Relaxed point defects in CoB (Pnma)

Each is one defect in a periodic cell, named by the atoms that it adds and removes. Nearby atoms may have rearranged, and its site needn't be the most stable one. Unless it was free, the lattice is the bulk crystal's, which may come from another functional.

One interstitial B atom (B41Co40), relaxed in r2SCAN with the lattice free:
81
Lattice="5.1761 -6.0982 3.8475 0.0333 12.1938 -7.7438 -0.0206 9.1478 3.8758" pbc="T T T"
B 0.181 9.931 -5.351
Co 1.718 11.405 -5.393
B 0.177 12.922 -5.385
B 0.181 16.036 -5.375
Co 1.699 8.414 -5.336
B 2.799 9.898 -4.401
B 0.864 14.488 -3.588
Co 0.942 6.852 -3.436
B 2.441 8.385 -3.429
Co 0.95 9.93 -3.418
B 2.501 11.397 -3.432
Co 0.943 12.702 -3.443
B 2.589 14.479 -3.433
Co 0.921 16.272 -3.427
Co 0.927 19.041 -3.428
B 5.026 5.325 -2.483
Co 3.518 6.868 -2.473
B 5.037 8.379 -2.475
Co 3.532 9.888 -2.462
Co 3.537 12.947 -2.469
Co 1.622 14.49 -1.605
B 0.183 3.813 -1.486
Co 1.674 5.342 -1.483
B 0.185 6.861 -1.491
Co 1.682 8.386 -1.481
B 0.176 9.902 -1.479
Co 1.679 11.418 -1.458
B 0.136 12.929 -1.462
B 0.126 16.062 -1.451
Co 4.259 2.312 -0.524
B 2.749 3.817 -0.529
Co 4.223 5.327 -0.543
B 2.739 6.857 -0.522
Co 4.229 8.383 -0.501
B 2.739 9.915 -0.514
Co 4.212 11.451 -0.542
B 2.743 12.97 -0.539
Co 4.237 14.489 -0.537
B 2.753 16.015 -0.536
B 2.433 2.291 0.423
B 2.404 5.333 0.443
B 2.394 11.452 0.449
Co 0.917 12.988 0.441
B 2.407 14.494 0.428
Co 0.921 0.775 0.456
Co 0.925 3.798 0.465
Co 0.915 6.869 0.458
B 2.387 8.388 0.464
Co 0.912 9.909 0.47
B 5.028 -0.758 1.395
Co 3.527 0.765 1.396
B 5.029 2.293 1.388
Co 3.506 3.808 1.405
B 4.972 5.3 1.424
Co 3.477 6.851 1.416
Co 3.464 9.936 1.422
B 4.956 11.487 1.432
Co 3.484 12.972 1.397
B 4.86 8.4 1.489
Co 1.705 2.277 2.407
Co 1.675 5.353 2.363
B 0.156 6.864 2.392
Co 1.647 8.389 2.397
B 0.155 9.915 2.399
Co 1.65 11.45 2.388
Co 4.251 -3.811 3.334
Co 4.283 -0.776 3.332
B 2.822 0.715 3.321
Co 4.288 2.285 3.326
B 2.804 3.853 3.332
Co 4.262 5.338 3.346
B 2.737 6.872 3.353
Co 4.223 8.396 3.351
B 2.726 9.919 3.356
B 2.448 5.372 4.318
B 2.392 8.387 4.318
B 5.004 -0.755 5.278
B 5.001 2.292 5.285
Co 3.501 3.831 5.282
B 5.005 5.344 5.281
Co 3.512 6.87 5.274
